Relaxed structures from a DFT study of I2 adsorbed on α-cristobalite SiO2(101) with 4.9 single silanols per nm²

They can include metastable forms and reference structures, such as a clean host or a free molecule. Learned potentials proposed many of the starting structures, and made any amorphous part.

A slab (H16I2O64Si32), relaxed in r2SCAN+rVV10 with the first 40 atoms held:
114
Lattice="12.8567 0 0 -2.0524 12.6918 0 0 0 25" pbc="T T F"
H 7.08 2.814 5
H 3.353 5.987 5
H -0.375 9.16 5
H 8.755 12.333 5
H 1.73 0.184 5.474
H 10.859 3.357 5.474
H 7.132 6.53 5.474
H 3.405 9.703 5.474
O 5.86 1.102 6.332
O 2.133 4.275 6.332
O 11.262 7.448 6.332
O 7.535 10.621 6.332
Si 6.589 2.542 6.355
Si 2.862 5.715 6.355
Si -0.866 8.888 6.355
Si 8.264 12.061 6.355
Si 2.254 0.294 6.843
O 9.267 0.518 6.773
Si 11.383 3.467 6.843
O 5.539 3.691 6.773
Si 7.656 6.64 6.843
O 1.812 6.864 6.773
Si 3.929 9.813 6.843
O 10.941 10.037 6.773
O 0 2.816 6.898
O 9.129 5.989 6.898
O 5.402 9.162 6.898
O 1.675 12.335 6.898
Si 5.232 0.017 7.345
O 2.383 1.84 7.29
Si 1.505 3.19 7.345
O 11.512 5.013 7.29
Si 10.634 6.363 7.345
O 7.785 8.186 7.29
Si 6.907 9.536 7.345
O 4.058 11.358 7.29
O 7.806 2.577 7.414
O 4.078 5.75 7.414
O 0.351 8.923 7.414
O 9.48 12.096 7.414
Si 9.107 1.719 7.848
Si 10.781 11.239 7.85
O 10.406 2.678 7.863
Si 5.378 4.89 7.853
O 6.678 5.849 7.863
Si 1.65 8.064 7.853
O 2.953 9.02 7.864
O -0.775 12.195 7.863
O 5.251 0.661 8.822
O 1.528 3.837 8.821
O 10.635 7.007 8.827
O 6.899 10.175 8.828
O 8.936 1.128 9.34
O 5.203 4.297 9.346
O 1.453 7.486 9.349
O 10.6 10.665 9.348
O 0.057 2.192 10.238
O 1.74 11.696 10.243
Si 4.571 0.424 10.261
Si 0.851 3.603 10.26
O 9.168 5.378 10.269
Si 9.972 6.781 10.277
O 5.456 8.542 10.294
Si 6.236 9.959 10.282
O 3.553 1.635 10.585
O -0.162 4.817 10.586
O 8.97 7.996 10.637
O 5.234 11.177 10.63
Si 9.411 1.37 10.869
Si 5.668 4.522 10.883
Si 1.935 7.694 10.882
Si 11.087 10.895 10.876
O 3.399 7.068 11.119
O -0.309 10.27 11.136
O 10.873 0.752 11.151
O 9.536 2.943 11.199
O 7.136 3.91 11.16
O 5.786 6.093 11.223
O 2.064 9.262 11.246
O -1.646 12.462 11.236
O 5.722 0.452 11.395
Si 12.42 1.14 11.377
O 2.007 3.62 11.392
Si 8.683 4.299 11.385
O 11.141 6.795 11.397
Si 4.94 7.458 11.392
O 7.42 9.992 11.386
Si 1.24 10.642 11.377
Si 3.331 2.755 11.738
Si -0.394 5.929 11.742
Si 8.747 9.151 11.749
O 8.338 0.62 11.815
O 4.604 3.747 11.827
O 0.876 6.924 11.837
O 10.027 10.13 11.829
Si 5.012 12.321 11.762
O -0.194 1.811 12.842
O 1.469 11.31 12.844
O 8.93 4.918 12.871
O 5.117 8.06 12.887
H 0.713 1.764 13.174
O 2.978 2.033 13.154
H 9.854 4.926 13.16
O -0.751 5.197 13.154
H 6.017 8.129 13.225
O 8.408 8.515 13.216
H 2.356 11.221 13.217
O 4.681 11.681 13.216
H 3.408 1.194 13.35
H -0.354 4.336 13.327
H 8.909 7.747 13.505
H 5.403 11.277 13.711
I 8.101 11.594 14.653
I 9.54 1.465 15.114

A slab (H16I2O64Si32), relaxed in r2SCAN+rVV10 with the first 40 atoms held:
114
Lattice="12.8567 0 0 -2.0524 12.6918 0 0 0 25" pbc="T T F"
H 7.08 2.814 5
H 3.353 5.987 5
H -0.375 9.16 5
H 8.755 12.333 5
H 1.73 0.184 5.474
H 10.859 3.357 5.474
H 7.132 6.53 5.474
H 3.405 9.703 5.474
O 5.86 1.102 6.332
O 2.133 4.275 6.332
O 11.262 7.448 6.332
O 7.535 10.621 6.332
Si 6.589 2.542 6.355
Si 2.862 5.715 6.355
Si -0.866 8.888 6.355
Si 8.264 12.061 6.355
Si 2.254 0.294 6.843
O 9.267 0.518 6.773
Si 11.383 3.467 6.843
O 5.539 3.691 6.773
Si 7.656 6.64 6.843
O 1.812 6.864 6.773
Si 3.929 9.813 6.843
O 10.941 10.037 6.773
O 0 2.816 6.898
O 9.129 5.989 6.898
O 5.402 9.162 6.898
O 1.675 12.335 6.898
Si 5.232 0.017 7.345
O 2.383 1.84 7.29
Si 1.505 3.19 7.345
O 11.512 5.013 7.29
Si 10.634 6.363 7.345
O 7.785 8.186 7.29
Si 6.907 9.536 7.345
O 4.058 11.358 7.29
O 7.806 2.577 7.414
O 4.078 5.75 7.414
O 0.351 8.923 7.414
O 9.48 12.096 7.414
Si 5.376 4.894 7.844
Si 9.101 1.718 7.855
O 10.407 2.671 7.865
O 6.682 5.844 7.865
Si 1.653 8.067 7.853
O 2.954 9.022 7.862
Si 10.779 11.239 7.855
O -0.774 12.193 7.863
O 5.269 0.662 8.819
O 1.527 3.796 8.845
O 10.655 6.964 8.842
O 6.946 10.181 8.821
O 5.144 4.322 9.332
O 8.876 1.155 9.353
O 1.475 7.509 9.357
O 10.587 10.681 9.361
Si 4.586 0.382 10.246
O 0.021 2.153 10.245
O 5.523 8.474 10.211
O 1.737 11.665 10.184
Si 0.848 3.547 10.287
O 9.2 5.324 10.312
Si 10.017 6.724 10.304
Si 6.28 9.905 10.258
O 3.566 1.584 10.588
O -0.129 4.781 10.634
O 9.013 7.947 10.629
O 5.236 11.088 10.596
Si 9.344 1.321 10.894
Si 5.647 4.513 10.855
Si 1.96 7.721 10.89
Si 11.059 10.884 10.899
O 7.102 3.845 11.031
O 10.815 0.692 11.088
O 3.435 7.112 11.123
O -0.321 10.279 11.132
O 9.46 2.875 11.328
O 5.802 6.067 11.263
O 2.067 9.286 11.281
O -1.696 12.448 11.3
O 5.729 0.37 11.384
Si 12.34 1.113 11.372
O 1.984 3.476 11.444
Si 8.624 4.257 11.385
O 11.182 6.728 11.422
Si 4.988 7.458 11.363
O 7.436 9.93 11.389
Si 1.225 10.658 11.355
Si 3.366 2.696 11.746
O 8.308 0.513 11.838
O 4.573 3.763 11.8
Si -0.323 5.908 11.792
O 0.915 6.943 11.836
Si 8.76 9.077 11.761
O 10.02 10.086 11.848
Si 4.994 12.199 11.751
O 12.437 1.812 12.842
O 8.787 4.978 12.835
O 5.222 8.163 12.815
O 1.443 11.407 12.792
H 3.265 0.988 13.184
H 0.458 1.953 13.211
O 3.268 1.956 13.202
H 6.124 8.113 13.164
O 8.403 8.368 13.183
H 2.337 11.349 13.16
O 4.652 11.453 13.157
H 11.99 4.374 13.309
O -0.425 5.226 13.254
H 4.971 10.549 13.262
H 8.839 7.532 13.381
H 8.704 4.416 13.617
I 6.016 2.268 14.521
I 8.574 2.287 15.338

A slab (H16I2O64Si32), relaxed in r2SCAN+rVV10 with the first 40 atoms held:
114
Lattice="12.8567 0 0 -2.0524 12.6918 0 0 0 25" pbc="T T F"
H 7.08 2.814 5
H 3.353 5.987 5
H -0.375 9.16 5
H 8.755 12.333 5
H 1.73 0.184 5.474
H 10.859 3.357 5.474
H 7.132 6.53 5.474
H 3.405 9.703 5.474
O 5.86 1.102 6.332
O 2.133 4.275 6.332
O 11.262 7.448 6.332
O 7.535 10.621 6.332
Si 6.589 2.542 6.355
Si 2.862 5.715 6.355
Si -0.866 8.888 6.355
Si 8.264 12.061 6.355
Si 2.254 0.294 6.843
O 9.267 0.518 6.773
Si 11.383 3.467 6.843
O 5.539 3.691 6.773
Si 7.656 6.64 6.843
O 1.812 6.864 6.773
Si 3.929 9.813 6.843
O 10.941 10.037 6.773
O 0 2.816 6.898
O 9.129 5.989 6.898
O 5.402 9.162 6.898
O 1.675 12.335 6.898
Si 5.232 0.017 7.345
O 2.383 1.84 7.29
Si 1.505 3.19 7.345
O 11.512 5.013 7.29
Si 10.634 6.363 7.345
O 7.785 8.186 7.29
Si 6.907 9.536 7.345
O 4.058 11.358 7.29
O 7.806 2.577 7.414
O 4.078 5.75 7.414
O 0.351 8.923 7.414
O 9.48 12.096 7.414
Si 5.38 4.894 7.849
Si 9.102 1.718 7.851
O 10.407 2.671 7.864
O 6.68 5.851 7.862
Si 1.651 8.063 7.851
O 2.951 9.022 7.863
Si 10.78 11.237 7.853
O -0.775 12.194 7.863
O 5.234 0.653 8.83
O 1.526 3.818 8.831
O 10.652 7.008 8.823
O 6.93 10.189 8.819
O 8.878 1.145 9.344
O 5.209 4.319 9.348
O 1.469 7.47 9.343
O 10.602 10.652 9.348
O 5.438 8.555 10.223
Si 4.57 0.462 10.284
O 0.019 2.216 10.27
Si 0.849 3.606 10.277
O 9.214 5.352 10.257
Si 9.987 6.776 10.27
Si 6.243 9.959 10.254
O 1.712 11.747 10.305
O 3.586 1.694 10.618
O -0.142 4.844 10.585
O 8.966 7.983 10.602
O 5.235 11.177 10.581
Si 9.379 1.348 10.871
Si 5.689 4.567 10.875
Si 1.944 7.706 10.873
Si 11.058 10.883 10.886
O 10.844 0.709 11.062
O 3.413 7.099 11.144
O 9.517 2.912 11.245
O 7.149 3.942 11.15
O 5.816 6.14 11.214
O 2.064 9.284 11.193
O -0.33 10.271 11.162
O -1.679 12.457 11.224
O 5.742 0.471 11.403
Si 12.374 1.126 11.362
O 2 3.62 11.413
Si 8.702 4.299 11.386
O 11.149 6.81 11.397
Si 4.958 7.498 11.362
O 7.396 9.963 11.389
Si 1.219 10.642 11.383
Si -0.381 5.95 11.745
Si 8.724 9.111 11.743
Si 5.005 12.284 11.741
O 8.334 0.578 11.843
Si 3.356 2.817 11.771
O 4.617 3.828 11.83
O 0.886 6.953 11.838
O 9.99 10.112 11.826
O 12.561 1.795 12.831
O 5.196 8.172 12.827
O 8.941 4.956 12.856
O 1.46 11.218 12.896
O 4.637 11.545 13.148
O 3.087 2.151 13.223
H 9.849 4.918 13.187
O -0.727 5.219 13.157
H 6.103 8.129 13.161
O 8.367 8.401 13.165
H 2.381 11.271 13.191
H 5.041 10.688 13.321
H 0.285 1.334 13.448
H -0.275 4.393 13.359
H 8.818 7.581 13.388
H 3.805 1.68 13.652
I -0.832 11.517 14.623
I 9.604 11.722 15.769
